Relaxed structures from a DFT study of SiMe3(OEt) adsorbed on Ru(0001), with a full layer of H in fcc hollows

They can include metastable forms and reference structures, such as a clean host or a free molecule. Learned potentials proposed many of the starting structures, and made any amorphous part.

A slab (C5H30ORu64Si), relaxed in r2SCAN+rVV10 with the first 32 atoms held:
101
Lattice="10.788 0 0 -5.394 9.3427 0 0 0 31" pbc="T T F"
Ru 0 1.557 5
Ru 2.697 1.557 5
Ru 5.394 1.557 5
Ru 8.091 1.557 5
Ru -1.349 3.893 5
Ru 1.349 3.893 5
Ru 4.045 3.893 5
Ru 6.743 3.893 5
Ru -2.697 6.229 5
Ru 0 6.229 5
Ru 2.697 6.229 5
Ru 5.394 6.229 5
Ru -4.045 8.564 5
Ru -1.349 8.564 5
Ru 1.349 8.564 5
Ru 4.045 8.564 5
Ru 1.349 0.779 7.126
Ru 4.045 0.779 7.126
Ru 6.743 0.779 7.126
Ru 9.44 0.779 7.126
Ru 0 3.114 7.126
Ru 2.697 3.114 7.126
Ru 5.394 3.114 7.126
Ru 8.091 3.114 7.126
Ru -1.349 5.45 7.126
Ru 1.349 5.45 7.126
Ru 4.045 5.45 7.126
Ru 6.743 5.45 7.126
Ru -2.697 7.786 7.126
Ru 0 7.786 7.126
Ru 2.697 7.786 7.126
Ru 5.394 7.786 7.126
Ru 0.006 1.554 9.233
Ru 2.701 1.554 9.235
Ru 5.399 1.555 9.23
Ru 8.096 1.555 9.232
Ru -1.344 3.889 9.232
Ru 1.354 3.89 9.231
Ru 4.051 3.89 9.232
Ru 6.748 3.89 9.232
Ru -2.692 6.225 9.229
Ru 0.005 6.226 9.232
Ru 2.703 6.226 9.231
Ru 5.399 6.225 9.231
Ru -4.041 8.562 9.235
Ru -1.343 8.562 9.233
Ru 1.353 8.562 9.232
Ru 4.051 8.562 9.233
Ru 1.354 0.775 11.34
Ru 4.053 0.774 11.336
Ru 6.749 0.775 11.338
Ru 9.449 0.774 11.335
Ru 0.01 3.109 11.337
Ru 2.703 3.111 11.339
Ru 5.403 3.11 11.336
Ru 8.098 3.111 11.337
Ru -1.342 5.446 11.336
Ru 1.357 5.446 11.336
Ru 4.053 5.447 11.337
Ru 6.75 5.447 11.337
Ru -2.69 7.779 11.336
Ru 0.008 7.782 11.338
Ru 2.704 7.78 11.337
Ru 5.402 7.782 11.339
H -1.336 2.341 12.367
H 1.364 2.343 12.374
H 4.054 2.344 12.364
H 6.754 2.329 12.377
H -2.686 4.665 12.375
H 0.008 4.671 12.367
H 2.706 4.665 12.376
H 5.405 4.665 12.372
H -4.036 7.006 12.377
H -1.335 6.998 12.368
H 1.359 7.001 12.375
H 4.055 7.003 12.375
H -2.682 9.322 12.352
H 0.013 9.335 12.375
H 2.698 9.332 12.366
H 5.396 9.323 12.368
H 3.524 1.066 14.213
H 9.368 0.943 14.315
H 0.316 3.399 14.561
H -2.01 7.932 14.593
O 1.644 0.553 14.842
C 3.04 0.645 15.103
C 9.656 0.592 15.308
H 4.279 8.843 15.283
C -1.785 8.621 15.41
H -0.7 8.673 15.527
C 0.575 3.131 15.59
Si 0.518 1.279 15.82
H 1.57 3.534 15.795
H 3.242 1.341 15.929
H 8.874 0.903 16.006
H -0.131 3.638 16.253
H -2.218 8.216 16.327
C 0.866 0.849 17.606
H -4.577 9.112 17.765
H 1.85 1.191 17.935
H 0.127 1.314 18.262

A slab (C5H30ORu64Si), relaxed in r2SCAN+rVV10 with the first 32 atoms held:
101
Lattice="10.788 0 0 -5.394 9.3427 0 0 0 31" pbc="T T F"
Ru 0 1.557 5
Ru 2.697 1.557 5
Ru 5.394 1.557 5
Ru 8.091 1.557 5
Ru -1.349 3.893 5
Ru 1.349 3.893 5
Ru 4.045 3.893 5
Ru 6.743 3.893 5
Ru -2.697 6.229 5
Ru 0 6.229 5
Ru 2.697 6.229 5
Ru 5.394 6.229 5
Ru -4.045 8.564 5
Ru -1.349 8.564 5
Ru 1.349 8.564 5
Ru 4.045 8.564 5
Ru 1.349 0.779 7.126
Ru 4.045 0.779 7.126
Ru 6.743 0.779 7.126
Ru 9.44 0.779 7.126
Ru 0 3.114 7.126
Ru 2.697 3.114 7.126
Ru 5.394 3.114 7.126
Ru 8.091 3.114 7.126
Ru -1.349 5.45 7.126
Ru 1.349 5.45 7.126
Ru 4.045 5.45 7.126
Ru 6.743 5.45 7.126
Ru -2.697 7.786 7.126
Ru 0 7.786 7.126
Ru 2.697 7.786 7.126
Ru 5.394 7.786 7.126
Ru 0.005 1.555 9.231
Ru 2.702 1.555 9.232
Ru 5.399 1.554 9.233
Ru 8.096 1.555 9.233
Ru -1.344 3.889 9.235
Ru 1.354 3.891 9.232
Ru 4.05 3.89 9.232
Ru 6.748 3.89 9.234
Ru -2.691 6.226 9.233
Ru 0.006 6.226 9.23
Ru 2.702 6.226 9.232
Ru 5.398 6.226 9.229
Ru -4.04 8.561 9.232
Ru -1.343 8.562 9.232
Ru 1.354 8.561 9.232
Ru 4.05 8.562 9.232
Ru 1.357 0.775 11.336
Ru 4.053 0.775 11.338
Ru 6.75 0.777 11.336
Ru 9.447 0.777 11.336
Ru 0.007 3.109 11.338
Ru 2.705 3.11 11.337
Ru 5.402 3.11 11.339
Ru 8.098 3.108 11.34
Ru -1.341 5.446 11.336
Ru 1.356 5.447 11.337
Ru 4.055 5.446 11.337
Ru 6.748 5.446 11.335
Ru -2.688 7.782 11.338
Ru 0.008 7.781 11.338
Ru 2.705 7.78 11.337
Ru 5.401 7.781 11.336
H -1.328 2.33 12.372
H 1.358 2.329 12.376
H 4.056 2.33 12.375
H 6.738 2.33 12.369
H -2.7 4.677 12.35
H 0.019 4.656 12.367
H 2.708 4.667 12.373
H 5.407 4.663 12.377
H -4.036 7.008 12.367
H -1.339 7.009 12.374
H 1.358 7.003 12.376
H 4.057 7.002 12.375
H -5.382 9.333 12.369
H -2.688 9.337 12.375
H 0.005 9.333 12.37
H 2.718 9.334 12.365
H -1.421 5.042 14.193
H 7.065 0.689 14.342
H 10.061 1.125 14.56
H 7.079 5.999 14.591
O 8.091 3.583 14.853
C -2.001 4.8 15.093
C 6.913 1.079 15.351
H 5.937 1.57 15.373
C -2.978 5.913 15.399
H -2.456 6.869 15.494
C -0.838 1.494 15.583
H -0.037 2.218 15.759
Si 8.265 2.258 15.835
H -1.277 4.686 15.911
H 6.879 0.225 16.032
H 10.113 0.652 16.261
H 7.271 5.713 16.327
C 8.065 2.77 17.622
H 7.079 3.207 17.797
H -1.973 3.501 17.933
H 8.166 1.904 18.282

A slab (C5H30ORu64Si), relaxed in r2SCAN+rVV10 with the first 32 atoms held:
101
Lattice="10.788 0 0 -5.394 9.3427 0 0 0 31" pbc="T T F"
Ru 0 1.557 5
Ru 2.697 1.557 5
Ru 5.394 1.557 5
Ru 8.091 1.557 5
Ru -1.349 3.893 5
Ru 1.349 3.893 5
Ru 4.045 3.893 5
Ru 6.743 3.893 5
Ru -2.697 6.229 5
Ru 0 6.229 5
Ru 2.697 6.229 5
Ru 5.394 6.229 5
Ru -4.045 8.564 5
Ru -1.349 8.564 5
Ru 1.349 8.564 5
Ru 4.045 8.564 5
Ru 1.349 0.779 7.126
Ru 4.045 0.779 7.126
Ru 6.743 0.779 7.126
Ru 9.44 0.779 7.126
Ru 0 3.114 7.126
Ru 2.697 3.114 7.126
Ru 5.394 3.114 7.126
Ru 8.091 3.114 7.126
Ru -1.349 5.45 7.126
Ru 1.349 5.45 7.126
Ru 4.045 5.45 7.126
Ru 6.743 5.45 7.126
Ru -2.697 7.786 7.126
Ru 0 7.786 7.126
Ru 2.697 7.786 7.126
Ru 5.394 7.786 7.126
Ru 0.006 1.554 9.235
Ru 2.702 1.555 9.235
Ru 5.399 1.555 9.232
Ru 8.097 1.555 9.232
Ru -1.344 3.89 9.23
Ru 1.354 3.89 9.233
Ru 4.051 3.89 9.232
Ru 6.747 3.89 9.232
Ru -2.692 6.225 9.232
Ru 0.005 6.226 9.231
Ru 2.702 6.226 9.232
Ru 5.4 6.226 9.231
Ru -4.04 8.562 9.233
Ru -1.344 8.561 9.232
Ru 1.354 8.562 9.232
Ru 4.05 8.562 9.232
Ru 1.356 0.771 11.34
Ru 4.052 0.774 11.338
Ru 6.751 0.775 11.336
Ru 9.449 0.773 11.339
Ru 0.006 3.11 11.336
Ru 2.705 3.11 11.336
Ru 5.402 3.11 11.338
Ru 8.099 3.111 11.337
Ru -1.341 5.445 11.337
Ru 1.356 5.447 11.338
Ru 4.054 5.446 11.337
Ru 6.75 5.444 11.336
Ru -2.689 7.784 11.336
Ru 0.008 7.78 11.336
Ru 2.705 7.782 11.337
Ru 5.401 7.784 11.338
H -1.34 2.327 12.372
H 1.349 2.334 12.352
H 4.063 2.321 12.371
H 6.752 2.33 12.375
H -2.685 4.668 12.376
H 0.012 4.671 12.37
H 2.705 4.68 12.369
H 5.402 4.665 12.376
H -1.334 6.999 12.371
H 1.357 7.002 12.374
H 4.057 7 12.373
H 6.744 6.999 12.36
H -2.674 9.335 12.372
H 0.015 9.335 12.364
H 2.706 9.337 12.375
H 5.397 9.331 12.378
H 2.586 3.041 14.193
H -2.909 7.52 14.389
H 0.089 3.078 14.499
H 4.822 0.029 14.646
O 1.928 1.236 14.912
C 2.104 2.635 15.094
C 0.769 3.306 15.322
H -4.417 7.805 15.26
H 0.889 4.391 15.379
C -3.328 7.808 15.356
C 4.538 0.257 15.677
Si 2.687 0.133 15.89
H 4.911 1.258 15.91
H 2.784 2.843 15.932
H -3.05 7.037 16.078
H 0.312 2.953 16.248
H -0.333 8.895 16.329
C 2.228 0.469 17.671
H 1.149 0.381 17.818
H 2.528 1.468 17.993
H -2.68 9.096 18.339

A slab (C5H30ORu64Si), relaxed in rev-vdW-DF2 with the first 32 atoms held:
101
Lattice="10.8452 0 0 -5.4226 9.3922 0 0 0 31.1643" pbc="T T F"
Ru 0 1.565 5.027
Ru 2.711 1.565 5.027
Ru 5.423 1.565 5.027
Ru 8.134 1.565 5.027
Ru -1.356 3.914 5.027
Ru 1.356 3.914 5.027
Ru 4.066 3.914 5.027
Ru 6.779 3.914 5.027
Ru -2.711 6.262 5.027
Ru 0 6.262 5.027
Ru 2.711 6.262 5.027
Ru 5.423 6.262 5.027
Ru -4.066 8.609 5.027
Ru -1.356 8.609 5.027
Ru 1.356 8.609 5.027
Ru 4.066 8.609 5.027
Ru 1.356 0.783 7.164
Ru 4.066 0.783 7.164
Ru 6.779 0.783 7.164
Ru 9.49 0.783 7.164
Ru 0 3.131 7.164
Ru 2.711 3.131 7.164
Ru 5.423 3.131 7.164
Ru 8.134 3.131 7.164
Ru -1.356 5.479 7.164
Ru 1.356 5.479 7.164
Ru 4.066 5.479 7.164
Ru 6.779 5.479 7.164
Ru -2.711 7.827 7.164
Ru 0 7.827 7.164
Ru 2.711 7.827 7.164
Ru 5.423 7.827 7.164
Ru 0.006 1.563 9.281
Ru 2.716 1.563 9.282
Ru 5.428 1.563 9.279
Ru 8.139 1.563 9.28
Ru -1.351 3.91 9.28
Ru 1.361 3.911 9.279
Ru 4.072 3.91 9.281
Ru 6.783 3.911 9.281
Ru -2.707 6.258 9.279
Ru 0.005 6.259 9.28
Ru 2.717 6.259 9.28
Ru 5.428 6.258 9.28
Ru -4.062 8.607 9.282
Ru -1.35 8.607 9.281
Ru 1.361 8.607 9.281
Ru 4.072 8.607 9.281
Ru 1.361 0.779 11.397
Ru 4.073 0.778 11.395
Ru 6.785 0.78 11.397
Ru 9.498 0.778 11.394
Ru 0.009 3.126 11.395
Ru 2.717 3.127 11.397
Ru 5.43 3.127 11.396
Ru 8.141 3.128 11.396
Ru -1.35 5.475 11.395
Ru 1.363 5.475 11.395
Ru 4.073 5.476 11.397
Ru 6.785 5.476 11.396
Ru -2.705 7.821 11.394
Ru 0.008 7.824 11.396
Ru 2.718 7.822 11.396
Ru 5.43 7.824 11.397
H 6.788 2.342 12.444
H -1.344 2.35 12.435
H 1.369 2.35 12.441
H 4.073 2.353 12.436
H -2.701 4.691 12.443
H 0.007 4.693 12.437
H 2.719 4.689 12.443
H 5.433 4.691 12.441
H -4.058 7.043 12.444
H -1.344 7.037 12.438
H 1.365 7.039 12.442
H 4.076 7.041 12.443
H -2.702 9.375 12.423
H 0.012 9.384 12.442
H 2.716 9.385 12.437
H 5.427 9.377 12.437
H 3.598 0.992 14.321
H 9.532 0.992 14.44
H 0.495 3.462 14.647
H -2.038 7.9 14.718
O 1.708 0.541 15.007
C 3.118 0.588 15.232
C 9.776 0.717 15.477
C -1.769 8.592 15.531
H -0.672 8.611 15.621
H 4.308 9.012 15.554
C 0.755 3.206 15.686
H 1.778 3.569 15.872
Si 0.615 1.356 15.974
H 8.992 1.138 16.127
H 3.369 1.285 16.055
H 0.078 3.767 16.35
H -2.192 8.201 16.469
C 0.955 0.967 17.78
H -4.549 9.279 17.973
H 1.958 1.292 18.096
H 0.227 1.479 18.429

A slab (C5H30ORu64Si), relaxed in vdW-DF2 with the first 32 atoms held:
101
Lattice="11.1785 0 0 -5.5893 9.6809 0 0 0 32.1222" pbc="T T F"
Ru 0 1.613 5.181
Ru 2.795 1.613 5.181
Ru 5.589 1.613 5.181
Ru 8.384 1.613 5.181
Ru -1.398 4.034 5.181
Ru 1.398 4.034 5.181
Ru 4.191 4.034 5.181
Ru 6.987 4.034 5.181
Ru -2.795 6.455 5.181
Ru 0 6.455 5.181
Ru 2.795 6.455 5.181
Ru 5.589 6.455 5.181
Ru -4.191 8.874 5.181
Ru -1.398 8.874 5.181
Ru 1.398 8.874 5.181
Ru 4.191 8.874 5.181
Ru 1.398 0.807 7.384
Ru 4.191 0.807 7.384
Ru 6.987 0.807 7.384
Ru 9.782 0.807 7.384
Ru 0 3.227 7.384
Ru 2.795 3.227 7.384
Ru 5.589 3.227 7.384
Ru 8.384 3.227 7.384
Ru -1.398 5.647 7.384
Ru 1.398 5.647 7.384
Ru 4.191 5.647 7.384
Ru 6.987 5.647 7.384
Ru -2.795 8.068 7.384
Ru 0 8.068 7.384
Ru 2.795 8.068 7.384
Ru 5.589 8.068 7.384
Ru 0.006 1.61 9.566
Ru 2.799 1.611 9.567
Ru 5.595 1.611 9.564
Ru 8.389 1.611 9.565
Ru -1.392 4.03 9.565
Ru 1.403 4.031 9.565
Ru 4.198 4.031 9.566
Ru 6.992 4.031 9.566
Ru -2.789 6.45 9.564
Ru 0.005 6.451 9.566
Ru 2.801 6.451 9.566
Ru 5.595 6.45 9.566
Ru -4.187 8.871 9.567
Ru -1.391 8.871 9.566
Ru 1.403 8.871 9.566
Ru 4.198 8.871 9.566
Ru 1.401 0.804 11.747
Ru 4.199 0.803 11.744
Ru 6.992 0.804 11.748
Ru 9.79 0.802 11.744
Ru 0.008 3.222 11.745
Ru 2.8 3.224 11.748
Ru 5.596 3.223 11.747
Ru 8.39 3.224 11.747
Ru -1.392 5.644 11.747
Ru 1.404 5.644 11.747
Ru 4.198 5.644 11.748
Ru 6.994 5.645 11.748
Ru -2.789 8.062 11.744
Ru 0.007 8.064 11.747
Ru 2.801 8.063 11.747
Ru 5.596 8.064 11.748
H -2.784 9.67 12.749
H -1.389 2.422 12.765
H 1.406 2.425 12.768
H 4.195 2.421 12.767
H 6.994 2.416 12.772
H -2.788 4.837 12.771
H 0.005 4.838 12.766
H 2.8 4.835 12.772
H 5.596 4.836 12.768
H -4.186 7.26 12.772
H -1.389 7.257 12.768
H 1.403 7.257 12.771
H 4.198 7.259 12.772
H 0.007 9.676 12.771
H 2.797 9.676 12.765
H 5.59 9.669 12.764
H 3.61 1.037 14.857
H 9.855 0.981 14.899
H 0.477 3.493 15.084
H -2.197 8.213 15.143
O 1.706 0.568 15.518
C 3.141 0.597 15.744
C 10.08 0.737 15.939
C -1.925 8.861 15.979
H 4.448 9.329 16.044
C 0.711 3.261 16.127
H -0.834 8.869 16.07
H 1.719 3.638 16.33
Si 0.586 1.402 16.454
H 3.387 1.242 16.597
H 9.287 1.167 16.559
H 0.016 3.822 16.758
H -2.349 8.438 16.893
C 0.896 1.059 18.29
H -4.754 9.669 18.506
H 1.879 1.411 18.616
H 0.149 1.566 18.908
